Relaxed structures from a DFT study of an O vacancy holding one H in amorphous In-Ga-Zn oxide (In:Ga:Zn = 1:4:1)

They can include metastable forms and reference structures, such as a clean host or a free molecule. Learned potentials proposed many of the starting structures, and made any amorphous part.

A periodic cell (Ga48HIn12O101Zn12, charge -1), relaxed in HSE06:
174
Lattice="12.8856 0 0 0 12.8856 0 0 0 12.8856" pbc="T T T"
Ga 5.676 3.168 0.015
In 1.592 3.36 0.003
In 12.009 8.275 0.05
O 9.841 4.386 0.07
O 12.228 3.1 0.218
Ga 2.108 7.958 0.244
O 7.486 3.463 0.322
O 4.428 12.282 0.308
O 5.815 7.388 0.44
Ga 6.225 0.13 0.521
O 2.796 9.716 0.48
Ga 9.117 2.572 0.593
O 4.421 4.404 0.6
Ga 1.471 11.071 0.619
O 8.448 0.791 0.867
Ga 11.309 11.662 0.982
O 5.405 1.682 1.119
Ga 10.276 6.087 1.245
O 12.638 10.359 1.198
O 12.231 0.37 1.268
O 3.409 6.873 1.279
O 7.989 8.88 1.277
Zn 6.33 9.975 1.379
O 0.744 7.693 1.513
Ga 7.344 7.092 1.553
O 1.535 4.566 1.776
O 10.846 7.99 1.839
O 6.798 11.812 1.835
In 3.679 0.66 1.872
O 2.075 2.027 1.923
O 9.771 11.22 1.856
O 1.964 12.246 1.925
Ga 11.686 3.359 2.033
Zn 3.425 4.991 2.072
O 10.07 2.542 2.186
Ga 8.472 12.459 2.24
O 11.579 5.167 2.269
O 8.722 6.031 2.382
Ga 0.719 0.715 2.475
Ga 4.357 7.701 2.595
Zn 0.408 6.049 2.711
Zn 9.684 9.396 2.69
O 4.982 9.376 2.796
O 5.952 6.724 2.909
In 12.709 9.112 2.951
O 12.838 2.469 3.246
Ga 1.621 3.415 3.316
O 4.201 1.228 3.825
O 3.464 4.01 3.757
O 8.425 0.274 3.929
Zn 9.707 1.808 3.925
O 6.194 3.912 4.006
O 3.134 7.122 4.022
O 8.723 8.323 3.988
O 1.516 9.859 4.038
O 11.221 10.093 3.955
Ga 9.18 6.601 4.066
O 0.784 0.187 4.288
O 0.256 7.508 4.277
O 1.152 4.938 4.401
Ga 4.905 2.767 4.556
O 3.559 11.641 4.647
Ga 6.137 6.536 4.695
In 4.902 10.046 4.716
Ga 1.73 11.567 4.83
O 11.017 0.918 4.972
O 9.21 3.372 5.027
Ga 3.017 5.408 4.978
O 10.611 6.079 5.043
Ga 1.998 8.316 4.961
Ga 7.525 3.915 5.164
Ga 4.679 0.12 5.304
Ga 12.719 1.618 5.31
O 7.799 5.88 5.266
O 6.202 8.305 5.441
O 6.078 11.611 5.374
Ga 7.802 12.202 5.367
O 6.025 1.405 5.649
O 8.873 10.703 5.583
O 1.438 2.634 5.743
O 4.768 5.863 5.748
Ga 12.025 7.198 5.693
Zn 8.056 8.98 5.661
Ga 10.75 10.4 5.663
O 11.885 3.433 5.795
Ga 10.401 4.426 6.003
O 3.65 9.02 6.028
O 4.156 3.295 6.275
Ga 0.574 4.366 6.25
O 11.275 8.717 6.454
O 1.275 11.217 6.584
O 3.468 0.602 6.735
O 2.299 5.251 6.704
O 1.362 8.088 6.721
In 10.445 0.517 6.882
O 6.941 3.752 6.908
O 12.551 5.959 6.907
O 8.312 0.189 6.998
Ga 2.76 2.299 6.978
O 11.164 11.497 7.048
Ga 5.248 4.547 7.138
O 12.569 1.011 7.222
In 5.13 7.881 7.201
O 8.726 7.912 7.157
Zn 6.89 1.851 7.277
Ga 8.141 6.181 7.305
O 9.525 5.016 7.536
In 2.374 9.83 7.568
O 6.317 6.166 7.719
Ga 2.007 6.708 7.773
Ga 10.406 8.282 8.004
Zn 0.068 11.939 7.966
O 4.07 11.022 8.145
O 10.275 2.151 8.25
O 0.124 3.892 8.179
Ga 12.119 2.362 8.443
Ga 3.463 12.735 8.414
O 3.613 7.352 8.462
O 6.332 9.139 8.497
O 2.445 2.445 8.842
Ga 12.319 5.525 8.818
Ga 8.042 12.599 8.792
O 4.914 4.278 8.95
O 11.125 6.979 9.044
O 9.546 9.506 9.077
O 1.776 12.608 9.118
O 7.469 1.543 9.2
O 1.153 6.2 9.331
Ga 7.926 8.639 9.34
Ga 5.397 10.524 9.302
O 6.425 12.003 9.283
O 8.113 6.806 9.434
O 4.458 1.015 9.451
O 2.084 9.389 9.524
O 12.417 10.669 9.546
Zn 9.719 5.712 9.661
In 6.31 5.66 9.823
In 9.234 2.671 9.921
Ga 3.991 2.977 9.944
O 9.38 12.365 9.937
Ga 1.451 1.26 10.05
O 12.477 1.469 10.015
O 11.226 4.514 10.182
Zn 3.476 8.254 10.221
Ga 6.037 0.914 10.376
O 8.286 4.425 10.403
In 10.599 10.754 10.445
H 5.466 7.335 10.475
Ga 0.914 10.168 10.667
Ga 1.969 5.528 10.828
O 4.613 9.853 10.855
O 2.936 3.997 11.122
O 7.666 9.117 11.135
O 5.364 2.496 11.204
O 6.946 0.089 11.73
O 3.119 6.858 11.657
O 9.866 1.917 11.757
O 6.147 5.2 11.801
O 0.818 8.601 11.814
Zn 5.944 8.612 11.801
O 1.08 11.552 11.828
Zn 8.962 0.108 11.866
O 1.411 1.562 11.868
O 0.642 5.032 11.945
Ga 11.653 4.697 12.01
O 10.392 9.328 12.04
In 12.089 1.149 12.092
O 10.874 12.185 12.131
Ga 8.096 4.931 12.219
O 11.213 6.429 12.53
Ga 8.801 8.552 12.469
Ga 4.679 6.068 12.675
O 8.46 6.706 12.807
Ga 4.459 10.465 12.823

A periodic cell (Ga48In12O102Zn12), relaxed in r2SCAN:
174
Lattice="12.8856 0 0 0 12.8856 0 0 0 12.8856" pbc="T T T"
Ga 5.745 3.048 0.109
In 1.557 3.272 0.074
O 6.779 6.308 0.061
O 9.885 4.466 0.152
Ga 1.963 7.826 0.213
O 12.208 3.1 0.336
O 7.493 3.535 0.378
O 5.286 9.035 0.366
O 4.546 11.95 0.386
Ga 6.212 12.846 0.406
O 4.503 4.357 0.472
Ga 9.128 2.623 0.59
O 8.574 0.811 0.776
Ga 1.571 10.887 0.778
O 2.814 9.421 0.879
Ga 11.331 11.712 0.923
O 5.384 1.504 1.041
O 3.568 6.823 0.982
O 12.67 10.399 1.133
O 12.28 0.387 1.239
O 8.01 8.76 1.153
Ga 10.528 6.113 1.287
O 0.706 7.645 1.537
Ga 7.367 7.041 1.637
Zn 6.506 9.991 1.611
O 1.697 4.627 1.662
O 6.945 11.798 1.732
O 10.874 8.042 1.812
O 9.814 11.224 1.803
In 3.704 0.522 1.887
O 2.114 1.98 1.883
Ga 4.387 8.222 1.883
O 1.981 12.194 1.972
Zn 3.676 5.144 2.054
O 10.052 2.532 2.207
Ga 11.665 3.35 2.153
O 8.843 6.072 2.237
Ga 8.57 12.532 2.183
O 11.634 5.147 2.44
Ga 0.729 0.71 2.484
Zn 0.493 6.045 2.747
O 5.83 6.969 2.69
Zn 9.704 9.448 2.682
In 12.7 9.108 2.93
O 5.035 9.598 2.87
O 0.022 2.457 3.247
Ga 1.712 3.441 3.195
O 3.511 4.047 3.661
O 4.16 1.199 3.814
O 6.199 3.811 3.756
O 8.599 8.379 3.843
O 8.408 0.294 3.884
O 3.015 7.073 3.948
O 11.213 10.119 3.945
Zn 9.672 1.826 3.965
Ga 9.117 6.654 3.987
O 1.498 9.866 4.029
O 0.201 7.505 4.241
O 0.754 0.18 4.291
O 1.146 4.878 4.327
Ga 4.912 2.76 4.471
Ga 6.008 6.746 4.5
In 4.851 10.066 4.812
Ga 1.679 11.56 4.848
O 3.51 11.666 4.768
O 9.198 3.486 4.865
Ga 7.498 4.041 4.938
Ga 2.99 5.441 4.915
Ga 1.977 8.267 4.904
O 10.99 0.899 4.978
O 7.658 5.964 4.994
O 10.529 6.176 4.991
Ga 4.662 0.151 5.35
Ga 12.701 1.632 5.294
Ga 7.785 12.225 5.336
O 6.171 8.386 5.432
O 6.061 11.649 5.405
O 8.876 10.728 5.548
O 6.008 1.447 5.605
O 4.778 5.917 5.644
Ga 11.965 7.258 5.646
Zn 8.037 9.008 5.588
O 11.848 3.434 5.707
Ga 10.761 10.469 5.663
O 1.402 2.631 5.814
Ga 10.383 4.481 5.895
O 3.599 8.97 6.057
O 4.133 3.363 6.169
Ga 0.529 4.366 6.187
O 11.244 8.775 6.434
O 2.22 5.253 6.645
O 1.207 11.247 6.606
O 6.993 3.809 6.712
O 1.261 8.1 6.662
O 3.522 0.69 6.826
O 12.407 5.941 6.806
In 10.412 0.517 6.912
O 8.282 0.23 6.963
Ga 2.781 2.383 6.986
Ga 5.305 4.566 6.99
O 8.679 7.934 7.093
O 11.144 11.486 7.137
O 12.532 1.02 7.234
Zn 6.95 1.935 7.182
In 5.077 7.795 7.166
Ga 8.209 6.186 7.439
O 9.569 4.994 7.478
In 2.323 9.83 7.534
O 6.337 6.133 7.69
Ga 1.895 6.718 7.706
Ga 10.325 8.356 7.947
Zn 0.096 12.031 8.011
O 12.857 3.941 8.183
O 4.01 11.037 8.184
O 10.218 2.175 8.272
Ga 12.058 2.369 8.429
O 3.558 7.182 8.417
O 6.232 9.081 8.495
Ga 3.481 12.766 8.474
Ga 12.029 5.549 8.662
O 5.047 4.108 8.796
Ga 7.984 12.677 8.777
O 2.433 2.604 8.872
O 7.444 1.64 9.136
O 11.048 7.103 9.054
O 9.487 9.547 9.081
O 1.774 12.694 9.147
O 0.895 6.254 9.188
O 6.371 12.019 9.243
Ga 7.85 8.663 9.306
Ga 5.363 10.505 9.312
O 8.103 6.806 9.38
O 2.055 9.242 9.458
O 4.377 1.056 9.621
In 6.372 5.44 9.742
O 12.581 10.919 9.747
Ga 4.022 3.029 9.907
In 9.274 3.051 9.877
O 9.355 12.412 9.899
Ga 1.454 1.375 10.031
O 12.48 1.556 10.029
O 10.88 4.646 10.218
Zn 3.459 8.069 10.158
Ga 6.065 1.073 10.341
Zn 9.788 6.351 10.352
In 10.636 10.845 10.366
Ga 1.694 5.433 10.572
O 7.968 4.48 10.666
Ga 1.113 10.191 10.673
O 4.575 9.694 10.802
O 5.098 6.621 10.887
O 3.173 4.359 11.001
O 7.518 9.064 11.103
O 5.466 2.711 11.179
O 0.54 4.414 11.469
O 2.554 6.823 11.57
O 6.962 0.182 11.659
O 9.875 2.08 11.697
Zn 8.998 0.247 11.754
Zn 6.077 8.001 11.847
O 1.471 1.518 11.868
O 0.752 8.788 11.88
O 2.171 11.134 11.919
Ga 11.624 4.583 11.995
O 10.393 9.498 12.004
In 12.018 1.269 12.081
O 9.227 6.838 12.147
O 10.946 12.274 12.07
Ga 4.076 5.714 12.167
Ga 8.814 8.63 12.346
Ga 8.177 5.147 12.445
Ga 4.009 10.374 12.465
O 11.753 6.278 12.724
In 11.931 8.345 12.879

A periodic cell (Ga48HIn12O101Zn12, charge +1), relaxed in r2SCAN:
174
Lattice="12.8856 0 0 0 12.8856 0 0 0 12.8856" pbc="T T T"
O 12.107 3.022 0.25
O 9.792 4.386 0.187
Ga 1.926 7.827 0.222
O 7.424 3.448 0.38
O 4.479 12.193 0.353
Ga 6.272 0.027 0.457
O 4.799 4.434 0.543
Ga 9.075 2.496 0.609
O 8.387 0.728 0.809
O 5.679 8.272 0.77
Ga 1.729 10.818 0.871
O 3.373 6.753 1.024
Ga 11.383 11.692 0.997
O 2.714 9.282 1.138
O 12.311 0.38 1.23
O 5.465 1.574 1.151
O 12.725 10.385 1.161
Ga 10.33 6.109 1.328
O 8.116 8.926 1.312
O 0.503 7.53 1.381
O 1.51 4.584 1.563
Ga 7.213 7.232 1.552
Zn 6.334 9.928 1.644
O 2.172 1.988 1.846
O 10.794 7.962 1.8
O 6.842 11.718 1.754
In 3.74 0.579 1.943
O 9.85 11.227 1.86
Ga 4.114 8.129 1.994
O 2.03 12.2 2.015
Ga 11.687 3.286 2.093
O 10.064 2.44 2.167
O 11.592 5.115 2.234
Ga 8.506 12.413 2.206
O 8.684 6.094 2.279
Zn 5.068 4.742 2.427
Ga 0.774 0.727 2.47
Zn 0.476 5.97 2.633
Zn 9.642 9.397 2.685
O 5.9 6.552 2.786
In 12.699 9.053 2.883
Ga 1.833 3.501 3.026
O 5.016 9.379 2.981
O 0.073 2.465 3.197
O 3.626 4.039 3.647
O 6.203 3.705 3.737
O 8.383 0.244 3.88
O 4.126 1.169 3.915
Zn 9.671 1.758 3.922
O 3.087 7.171 3.893
O 8.53 8.372 3.941
O 11.181 9.976 3.945
Ga 9.088 6.669 3.979
O 1.45 9.864 4.055
O 0.243 7.45 4.189
O 0.791 0.197 4.29
O 1.235 4.85 4.258
Ga 4.877 2.711 4.59
Ga 6.045 6.807 4.588
O 9.199 3.44 4.824
Ga 3.031 5.495 4.787
O 11.034 0.891 4.912
Ga 7.509 3.999 4.929
O 10.554 6.14 4.885
Ga 1.974 8.267 4.89
In 4.827 10.05 4.859
Ga 1.667 11.556 4.854
O 3.505 11.651 4.865
O 7.689 5.93 5.121
Ga 12.745 1.63 5.267
Ga 4.691 0.11 5.432
O 6.069 11.627 5.441
Ga 7.794 12.202 5.356
O 6.183 8.403 5.526
O 6.033 1.454 5.616
O 11.919 3.419 5.626
Ga 11.977 7.229 5.588
O 8.88 10.714 5.603
O 4.8 5.919 5.672
Zn 8.059 9.001 5.706
Ga 10.758 10.387 5.656
Ga 10.445 4.45 5.803
O 1.456 2.592 5.926
Ga 0.615 4.341 6.1
O 3.584 8.903 6.071
O 4.192 3.336 6.289
O 11.202 8.687 6.439
O 2.282 5.278 6.56
O 1.231 11.259 6.629
O 6.975 3.872 6.711
O 12.425 5.87 6.711
O 1.238 8.055 6.651
In 10.448 0.493 6.826
O 8.327 0.301 6.908
O 3.695 0.684 7.023
Ga 2.844 2.334 7.069
Ga 5.281 4.637 7.072
Ga 8.166 6.031 7.128
O 11.153 11.452 7.086
O 12.513 1.008 7.221
Zn 6.943 1.975 7.192
O 8.64 7.815 7.154
In 5.081 7.85 7.264
O 9.612 4.969 7.376
In 2.279 9.764 7.517
Ga 1.946 6.684 7.678
O 6.392 6.193 7.769
Ga 10.28 8.245 7.957
Zn 0.021 11.976 7.995
O 4.033 10.91 8.076
O 12.856 3.884 8.196
O 10.186 2.076 8.3
Ga 12.021 2.324 8.448
Ga 12.051 5.507 8.549
O 3.537 7.245 8.504
Ga 3.364 12.557 8.509
O 6.27 9.102 8.563
Ga 8.06 12.801 8.721
O 4.978 4.322 8.903
O 6.353 12.235 8.942
O 2.647 2.444 9.006
O 11.119 7.036 9.038
O 7.363 1.691 9.141
O 0.922 6.186 9.123
O 9.468 9.49 9.062
O 1.647 12.631 9.124
Ga 5.473 10.645 9.202
Ga 7.852 8.634 9.436
O 2.062 9.396 9.499
O 8.214 6.845 9.71
In 6.42 5.642 9.844
O 12.462 10.9 9.765
In 9.192 2.976 9.873
O 9.294 12.351 9.923
Ga 3.952 3.321 10.032
Ga 1.468 1.297 10.079
O 12.498 1.558 10.056
O 4.112 0.17 10.204
O 10.731 4.516 10.222
Ga 5.922 0.838 10.258
Zn 3.257 8.076 10.253
Zn 9.937 6.361 10.434
In 10.535 10.751 10.412
Ga 1.56 5.472 10.643
O 7.814 4.332 10.678
Ga 0.991 10.214 10.698
O 4.991 10.512 10.942
O 5.233 2.468 11.09
O 7.346 9.122 11.171
O 2.99 4.319 11.26
O 5.262 6.502 11.271
O 6.908 0.161 11.636
O 0.338 4.609 11.585
O 2.42 6.77 11.586
H 3.808 8.668 11.645
Ga 3.813 11.743 11.595
O 9.787 1.987 11.726
Zn 5.485 8.608 11.732
Zn 8.926 0.163 11.765
O 1.472 1.482 11.893
O 0.679 8.819 11.884
O 10.197 9.236 11.908
O 2.027 11.266 11.926
Ga 11.431 4.514 11.992
In 11.968 1.174 12.07
O 10.879 12.171 12.126
O 10.956 6.424 12.318
Ga 8.142 4.92 12.397
Ga 3.98 5.797 12.409
Ga 8.551 8.607 12.426
O 7.945 6.714 12.726
Ga 5.69 2.942 12.855
In 1.47 3.292 12.882
In 11.843 8.301 12.857

A periodic cell (Ga48HIn12O101Zn12, charge +1), relaxed in HSE06:
174
Lattice="12.8856 0 0 0 12.8856 0 0 0 12.8856" pbc="T T T"
O 12.099 3.019 0.244
O 9.776 4.377 0.214
Ga 1.922 7.846 0.21
O 7.414 3.44 0.373
O 4.473 12.205 0.36
Ga 6.266 0.035 0.474
O 4.802 4.449 0.532
Ga 9.06 2.491 0.626
O 8.368 0.728 0.831
O 5.695 8.286 0.765
Ga 1.724 10.842 0.866
O 3.379 6.787 1.008
Ga 11.387 11.697 1.007
O 5.446 1.583 1.138
O 2.711 9.306 1.12
O 12.318 0.382 1.229
O 12.736 10.403 1.178
Ga 10.336 6.101 1.329
O 8.124 8.914 1.309
O 0.511 7.549 1.377
O 1.525 4.582 1.536
Ga 7.223 7.226 1.55
Zn 6.367 9.925 1.664
O 2.172 1.988 1.845
O 10.808 7.957 1.791
O 6.845 11.721 1.758
In 3.733 0.592 1.941
Ga 4.124 8.186 1.927
O 9.858 11.24 1.877
O 2.032 12.215 2.014
Ga 11.684 3.278 2.089
O 10.069 2.426 2.169
O 11.602 5.106 2.223
Ga 8.503 12.411 2.218
O 8.696 6.099 2.275
Zn 5.076 4.737 2.425
Ga 0.773 0.736 2.478
Zn 0.481 5.972 2.609
Zn 9.665 9.389 2.679
O 5.93 6.54 2.782
In 12.717 9.068 2.878
Ga 1.841 3.504 3
O 5.022 9.376 2.979
O 0.079 2.472 3.183
O 3.627 4.034 3.641
O 6.201 3.692 3.744
O 8.39 0.227 3.896
O 4.142 1.16 3.909
Zn 9.666 1.754 3.929
O 3.084 7.167 3.928
O 8.55 8.372 3.94
Ga 9.077 6.666 3.974
O 11.199 9.965 3.951
O 1.454 9.868 4.066
O 1.246 4.847 4.232
O 0.241 7.467 4.179
O 0.783 0.201 4.3
Ga 4.879 2.701 4.594
Ga 6.035 6.806 4.58
O 9.186 3.442 4.816
Ga 3.042 5.491 4.778
In 4.822 10.053 4.847
O 11.028 0.913 4.945
Ga 7.501 4.003 4.932
O 10.548 6.135 4.867
Ga 1.971 8.267 4.893
Ga 1.668 11.562 4.864
O 3.505 11.651 4.872
O 7.683 5.93 5.114
Ga 12.74 1.631 5.296
Ga 4.691 0.107 5.435
O 6.068 11.62 5.43
Ga 7.794 12.191 5.37
Ga 11.954 7.232 5.547
O 6.184 8.398 5.513
O 6.026 1.444 5.629
O 11.922 3.435 5.615
O 8.885 10.71 5.61
O 4.812 5.903 5.663
Zn 8.061 8.996 5.697
Ga 10.759 10.383 5.654
Ga 10.435 4.446 5.783
O 1.444 2.594 5.946
Ga 0.626 4.35 6.042
O 3.618 8.924 6.09
O 4.191 3.329 6.288
O 11.203 8.677 6.436
O 2.288 5.274 6.54
O 1.243 11.258 6.638
O 6.965 3.865 6.706
O 12.467 5.889 6.659
O 1.282 8.064 6.656
In 10.445 0.493 6.845
O 8.33 0.282 6.929
O 3.687 0.683 7.027
Ga 2.843 2.334 7.071
Ga 5.28 4.636 7.066
Ga 8.158 6.039 7.111
O 11.163 11.462 7.065
O 12.488 1.031 7.249
Zn 6.952 1.971 7.195
O 8.645 7.815 7.152
O 9.601 4.981 7.338
In 5.112 7.871 7.266
In 2.299 9.772 7.515
Ga 2.002 6.686 7.654
O 6.393 6.194 7.763
Ga 10.284 8.232 7.952
Zn 0.025 11.983 7.994
O 4.025 10.921 8.11
O 12.81 3.898 8.212
O 10.155 2.054 8.339
Ga 11.979 2.344 8.48
Ga 12.131 5.563 8.475
O 3.572 7.255 8.489
Ga 3.361 12.569 8.523
O 6.285 9.117 8.57
Ga 8.058 12.799 8.742
O 4.974 4.33 8.897
O 2.649 2.447 9.008
O 11.123 6.999 9.012
O 6.353 12.238 8.96
O 0.973 6.187 9.099
O 9.494 9.46 9.081
O 1.645 12.653 9.127
O 7.359 1.682 9.159
Ga 5.475 10.652 9.215
Ga 7.863 8.634 9.441
O 2.039 9.391 9.486
O 8.2 6.842 9.702
In 6.413 5.643 9.837
O 12.454 10.908 9.783
In 9.158 2.939 9.922
O 9.268 12.308 9.948
Ga 3.948 3.333 10.028
Ga 1.453 1.313 10.078
O 12.487 1.57 10.074
O 4.115 0.163 10.216
Zn 3.237 8.073 10.241
Ga 5.917 0.835 10.274
O 10.657 4.449 10.288
Zn 9.916 6.274 10.361
In 10.538 10.74 10.431
Ga 1.549 5.473 10.645
O 7.79 4.338 10.685
Ga 0.987 10.213 10.696
O 4.993 10.508 10.949
O 5.223 2.473 11.084
O 7.365 9.114 11.173
O 2.982 4.329 11.25
O 5.252 6.499 11.255
O 0.318 4.61 11.569
O 2.403 6.77 11.587
H 3.8 8.663 11.641
Ga 3.82 11.738 11.604
O 6.897 0.165 11.654
Zn 5.497 8.603 11.725
Zn 8.916 0.144 11.788
O 9.768 1.963 11.755
O 1.464 1.502 11.888
O 0.661 8.829 11.889
O 10.205 9.233 11.922
O 2.03 11.263 11.921
Ga 11.411 4.504 12.006
In 11.958 1.172 12.077
O 10.884 12.171 12.138
O 10.952 6.405 12.334
Ga 8.14 4.912 12.404
Ga 3.976 5.808 12.402
Ga 8.561 8.59 12.428
O 7.943 6.705 12.729
Ga 5.678 2.95 12.847
In 1.446 3.299 12.865
In 11.839 8.272 12.85

A periodic cell (Ga48HIn12O101Zn12, charge +1), relaxed in r2SCAN:
174
Lattice="12.8856 0 0 0 12.8856 0 0 0 12.8856" pbc="T T T"
Ga 5.601 3.013 0.047
In 11.863 8.322 0.014
O 9.83 4.325 0.144
In 1.598 3.332 0.171
O 7.387 3.49 0.219
Ga 1.909 7.824 0.207
O 12.224 3.075 0.298
O 4.499 12.186 0.299
Ga 6.292 0.048 0.443
O 5.679 8.462 0.388
Ga 9.06 2.548 0.6
O 4.16 4.05 0.595
O 8.396 0.772 0.797
O 2.819 9.266 0.935
Ga 1.763 10.8 0.852
Ga 11.415 11.673 0.963
O 3.526 6.672 1.097
O 12.765 10.359 1.135
O 12.326 0.371 1.24
O 5.484 1.561 1.152
O 8.184 8.912 1.267
O 0.596 7.513 1.443
Zn 6.457 9.954 1.44
Ga 10.516 6.14 1.474
Ga 7.529 7.196 1.702
Ga 4.347 8.252 1.665
O 6.892 11.742 1.725
O 1.654 4.583 1.85
O 9.87 11.254 1.831
In 3.749 0.599 1.941
O 10.908 8.037 1.923
O 2.106 1.958 1.986
O 2.065 12.173 1.997
Ga 11.669 3.26 2.121
O 10.037 2.45 2.192
Zn 3.624 5.087 2.248
Ga 8.537 12.459 2.198
O 11.679 5.069 2.392
O 8.881 6.051 2.386
Ga 0.768 0.651 2.514
O 5.985 6.815 2.629
O 5.038 9.531 2.743
Zn 9.702 9.469 2.724
Zn 0.527 5.983 2.815
In 12.683 9.059 2.927
O 12.866 2.401 3.305
Ga 1.675 3.365 3.33
O 3.492 3.947 3.818
O 6.192 3.861 3.832
O 8.417 0.25 3.886
O 4.212 1.192 3.898
O 2.952 6.905 3.938
O 8.662 8.345 3.928
Zn 9.705 1.762 3.975
O 1.504 9.82 4.001
O 11.234 10.11 3.968
Ga 9.206 6.648 4.118
O 0.206 7.442 4.223
O 0.788 0.123 4.322
Ga 6.029 6.663 4.439
O 1.121 4.786 4.486
Ga 4.942 2.759 4.563
In 4.857 10.075 4.662
Ga 2.008 8.209 4.836
O 3.536 11.676 4.783
Ga 1.71 11.493 4.869
O 11.033 0.852 4.981
O 9.216 3.396 4.969
Ga 7.519 3.962 4.986
Ga 2.986 5.371 5.014
O 7.713 5.926 5.113
O 10.611 6.076 5.087
Ga 12.743 1.548 5.348
O 6.178 8.374 5.296
Ga 4.734 0.12 5.405
O 6.091 11.617 5.387
Ga 7.819 12.203 5.36
O 6.09 1.461 5.632
O 4.796 5.912 5.644
O 8.887 10.697 5.611
Ga 12.084 7.186 5.724
Zn 8.028 8.991 5.652
Ga 10.772 10.391 5.691
O 1.482 2.523 5.92
O 11.873 3.33 5.897
O 3.564 8.951 5.884
Ga 10.416 4.397 5.999
O 4.263 3.337 6.338
Ga 0.585 4.25 6.31
O 11.251 8.682 6.446
O 1.232 8.011 6.606
O 1.277 11.187 6.646
O 7.005 3.92 6.796
O 2.309 5.138 6.768
O 8.344 0.28 6.94
In 10.468 0.473 6.909
O 12.513 5.861 6.906
O 3.72 0.671 6.99
In 5.081 7.912 7.027
Ga 2.9 2.334 7.067
Ga 5.306 4.685 7.121
Ga 8.063 6.05 7.102
O 8.657 7.814 7.113
O 11.181 11.437 7.131
Zn 6.966 1.998 7.217
O 12.559 0.959 7.283
O 9.498 4.991 7.534
In 2.325 9.665 7.512
O 6.315 6.308 7.674
Ga 1.873 6.647 7.688
Ga 10.309 8.216 7.939
O 4.012 10.923 7.964
Zn 0.074 11.931 8.015
O 10.279 2.093 8.331
O 0.154 3.852 8.294
O 3.502 7.372 8.267
O 6.343 9.229 8.346
Ga 12.119 2.315 8.497
Ga 3.35 12.555 8.471
Ga 8.049 12.751 8.741
Ga 12.145 5.464 8.778
O 2.768 2.425 9.006
O 4.964 4.574 8.968
O 10.997 6.943 9.04
O 9.541 9.535 8.983
O 6.338 12.228 8.974
Ga 5.437 10.65 9.078
O 7.388 1.662 9.17
O 1.669 12.664 9.152
O 0.935 6.306 9.252
Ga 7.892 8.765 9.305
O 2.216 9.355 9.549
Zn 9.52 5.801 9.652
O 7.971 6.978 9.686
O 12.524 10.795 9.741
In 5.918 6.378 9.82
In 9.221 2.812 9.923
O 9.333 12.355 9.915
Ga 4.037 3.391 9.991
Ga 1.578 1.334 10.136
O 12.599 1.577 10.126
Zn 3.59 8.107 10.101
O 4.134 0.115 10.191
O 11.071 4.5 10.205
Ga 5.92 0.853 10.295
In 10.583 10.736 10.396
O 8.221 4.509 10.481
Ga 1.042 10.121 10.688
Ga 1.642 5.66 10.755
O 4.726 10.334 10.764
O 5.233 2.484 11.1
O 3.05 4.474 11.119
O 7.497 9.329 11.075
Zn 5.636 8.725 11.405
O 6.931 0.099 11.619
O 2.748 6.952 11.596
Ga 3.789 11.726 11.57
Zn 8.963 0.117 11.792
O 9.852 1.927 11.752
O 0.69 8.7 11.842
O 1.638 1.599 11.939
O 0.537 4.909 11.932
O 5.757 5.599 11.906
O 10.25 9.263 11.934
O 2.003 11.248 11.908
Ga 11.544 4.654 12.04
In 11.999 1.228 12.109
O 10.94 12.172 12.101
Ga 8.231 4.935 12.264
Ga 8.59 8.577 12.34
Ga 3.962 5.619 12.437
H 6.234 6.329 12.36
O 11.084 6.41 12.603
O 7.983 6.725 12.759
